Relaxed structures: P63/mmc InSe(0001) on F-43m BAs(111)B

3 cells of InSe(0001) on 4 of BAs(111)B, with [01-10] along [10-1]; the film is strained by −3.0% and −3.0% in the plane and +1.9% along its normal. The learned potential PET-MAD placed the film on the substrate, for up to three pairs of terminations. DFT then relaxed up to 6 Å on each side of the interface, with the rest of the substrate held and the rest of the film rigid, and the same atoms of each slab alone.

The interface (32 As, 32 B, 18 In and 18 Se atoms), relaxed in r2SCAN+rVV10:
100
Lattice="6.7606 0 0 -3.3803 5.8548 0 0 0 60.48" pbc="T T F"
As -1.663 2.957 6.509
B -0.207 2.083 8.009
B 3.592 2.073 7.997
B -1.673 4.651 8.061
B 1.708 4.896 8.292
As 0.042 0.033 8.521
As 3.377 0.029 8.52
As 1.701 2.927 8.521
As 5.051 2.939 9.154
B 0.003 0.014 10.726
B 3.379 0.015 10.724
B 1.688 2.916 10.743
B 5.073 2.915 11.073
As 1.693 0.97 11.443
As 5.07 0.942 11.504
As 0.022 3.932 11.501
As 3.355 3.919 11.496
B 1.69 0.976 13.558
B 5.07 0.976 13.558
B 0 3.903 13.558
B 3.38 3.903 13.558
As 0 1.952 14.248
As 3.38 1.952 14.248
As -1.69 4.879 14.248
As 1.69 4.879 14.248
B 0 1.952 16.318
B 3.38 1.952 16.318
B -1.69 4.879 16.318
B 1.69 4.879 16.318
As 0 0 17.008
As 3.38 0 17.008
As -1.69 2.927 17.008
As 1.69 2.927 17.008
B 0 0 19.078
B 3.38 0 19.078
B -1.69 2.927 19.078
B 1.69 2.927 19.078
As 1.69 0.976 19.768
As 5.07 0.976 19.768
As 0 3.903 19.768
As 3.38 3.903 19.768
B 1.69 0.976 21.838
B 5.07 0.976 21.838
B 0 3.903 21.838
B 3.38 3.903 21.838
As 0 1.952 22.528
As 3.38 1.952 22.528
As -1.69 4.879 22.528
As 1.69 4.879 22.528
B 3.38 1.952 24.478
B -0.001 1.941 24.648
B -1.698 4.885 24.646
B 1.699 4.885 24.648
As 3.381 0.055 25.284
As 1.735 2.901 25.284
As 5.023 2.902 25.285
As -3.378 5.854 25.368
B 3.378 0.929 27.158
B 2.484 2.467 27.163
B 4.262 2.471 27.159
B -3.366 5.848 27.43
As 1.654 0.961 28.427
As 5.103 0.961 28.43
As 3.369 3.943 28.427
Se 0 3.906 31.456
Se 0 0.003 31.556
Se 3.381 1.955 31.551
In -1.115 1.982 32.848
In 2.225 3.903 32.847
In -1.109 5.835 32.848
In -1.124 1.96 35.626
In 2.247 3.907 35.625
In -1.125 5.853 35.625
Se 0 0.003 36.959
Se 3.38 1.955 36.959
Se 0 3.906 36.959
Se 2.256 0.004 40.123
Se -1.124 1.956 40.123
Se 2.256 3.907 40.123
In 0.002 0.004 41.458
In 3.382 1.955 41.458
In 0.002 3.907 41.458
In -0.001 0.005 44.242
In 3.379 1.956 44.242
In -0.001 3.908 44.242
Se 2.253 0.005 45.576
Se -1.128 1.956 45.576
Se 2.253 3.908 45.576
Se -0.002 0.005 48.74
Se 3.379 1.957 48.74
Se -0.002 3.909 48.74
In 2.252 0.005 50.073
In -1.128 1.957 50.073
In 2.252 3.908 50.073
In 2.262 0.001 52.854
In -1.119 1.952 52.854
In 2.262 3.904 52.854
Se 3.389 1.951 54.189
Se 0.009 3.903 54.189
Se -3.371 5.854 54.189

The strained slab of P63/mmc InSe(0001) alone (18 In and 18 Se atoms), relaxed in r2SCAN+rVV10:
36
Lattice="6.7606 0 0 -3.3803 5.8548 0 0 0 35.84" pbc="T T F"
Se 0.001 0.003 6.581
Se 3.38 1.956 6.582
Se -0.001 3.907 6.584
In 2.253 0.004 7.918
In -1.127 1.954 7.918
In 2.253 3.907 7.918
In 2.245 0.008 10.699
In 5.625 1.959 10.699
In 2.245 3.91 10.699
Se 6.751 0.008 12.028
Se 3.371 1.96 12.028
Se -0.009 3.911 12.028
Se 2.247 0.009 15.193
Se 5.627 1.961 15.193
Se 2.247 3.912 15.193
In 6.754 0.009 16.528
In 3.374 1.96 16.528
In -0.007 3.912 16.528
In 6.75 0.009 19.312
In 3.37 1.961 19.312
In -0.01 3.913 19.312
Se 2.244 0.009 20.645
Se 5.624 1.961 20.645
Se 2.244 3.913 20.645
Se 6.75 0.01 23.809
Se 3.37 1.962 23.809
Se -0.01 3.914 23.809
In 2.243 0.01 25.143
In 5.624 1.962 25.143
In 2.243 3.913 25.143
In 2.253 0.006 27.924
In -1.127 1.957 27.924
In 2.253 3.909 27.924
Se 0 0.004 29.259
Se 3.38 1.956 29.259
Se 0 3.908 29.259

The interface (32 As, 32 B, 18 In and 18 Se atoms), relaxed in r2SCAN+rVV10:
100
Lattice="6.7606 0 0 -3.3803 5.8548 0 0 0 60.48" pbc="T T F"
B 1.694 1.057 7.511
B 0.07 3.866 7.51
B 3.316 3.871 7.512
As -0.113 1.885 7.653
As 3.495 1.893 7.651
As -1.687 4.883 7.712
As 1.692 5.016 7.652
B -0.004 1.949 9.801
B 3.39 1.949 9.802
B 1.693 4.89 9.8
B -1.687 4.881 9.858
As -0.001 0.005 10.507
As 3.387 0.005 10.507
As -1.688 2.926 10.507
As 1.693 2.931 10.493
B 0 0 12.564
B 3.38 0 12.564
B -1.69 2.927 12.564
B 1.69 2.927 12.564
As 1.69 0.976 13.254
As 5.07 0.976 13.254
As 0 3.903 13.254
As 3.38 3.903 13.254
B 1.69 0.976 15.324
B 5.07 0.976 15.324
B 0 3.903 15.324
B 3.38 3.903 15.324
As 0 1.952 16.014
As 3.38 1.952 16.014
As -1.69 4.879 16.014
As 1.69 4.879 16.014
B 0 1.952 18.084
B 3.38 1.952 18.084
B -1.69 4.879 18.084
B 1.69 4.879 18.084
As 0 0 18.774
As 3.38 0 18.774
As -1.69 2.927 18.774
As 1.69 2.927 18.774
B 0 0 20.844
B 3.38 0 20.844
B -1.69 2.927 20.844
B 1.69 2.927 20.844
As 1.69 0.976 21.534
As 5.07 0.976 21.534
As 0 3.903 21.534
As 3.38 3.903 21.534
B 1.69 0.976 23.618
B 5.071 1 23.593
B -0.021 3.891 23.593
B 3.401 3.891 23.593
As 1.69 4.879 24.146
As 0.002 1.951 24.327
As 3.378 1.95 24.326
As -1.69 4.881 24.327
B 1.689 4.878 26.092
B -0.08 1.996 26.425
B 3.458 1.997 26.424
B -1.691 4.789 26.425
As 1.689 2.955 27.079
As 0.023 5.841 27.079
As 3.353 5.84 27.08
As -1.691 2.928 27.284
B 1.688 4.878 27.832
Se 1.676 0.945 30.636
Se 5.055 2.895 30.725
Se 1.675 4.849 30.744
In 3.901 0.959 32.037
In 0.551 2.865 32.035
In -2.806 4.865 32.035
In 3.921 0.943 34.811
In 0.554 2.89 34.81
In 3.932 4.855 34.81
Se 1.676 0.944 36.143
Se 5.056 2.896 36.143
Se 1.676 4.847 36.143
Se 3.932 0.945 39.307
Se 0.552 2.897 39.307
Se 3.932 4.848 39.307
In 1.678 0.945 40.642
In 5.058 2.897 40.642
In 1.678 4.848 40.642
In 1.674 0.946 43.426
In 5.055 2.897 43.426
In 1.674 4.849 43.426
Se 3.929 0.946 44.76
Se 0.548 2.897 44.76
Se 3.929 4.849 44.76
Se 1.674 0.947 47.924
Se 5.055 2.898 47.924
Se 1.674 4.85 47.924
In 3.928 0.946 49.257
In 0.548 2.898 49.257
In 3.928 4.849 49.257
In 3.937 0.942 52.038
In 0.557 2.893 52.038
In 3.937 4.845 52.038
Se 1.685 0.941 53.373
Se 5.065 2.892 53.373
Se 1.685 4.844 53.373
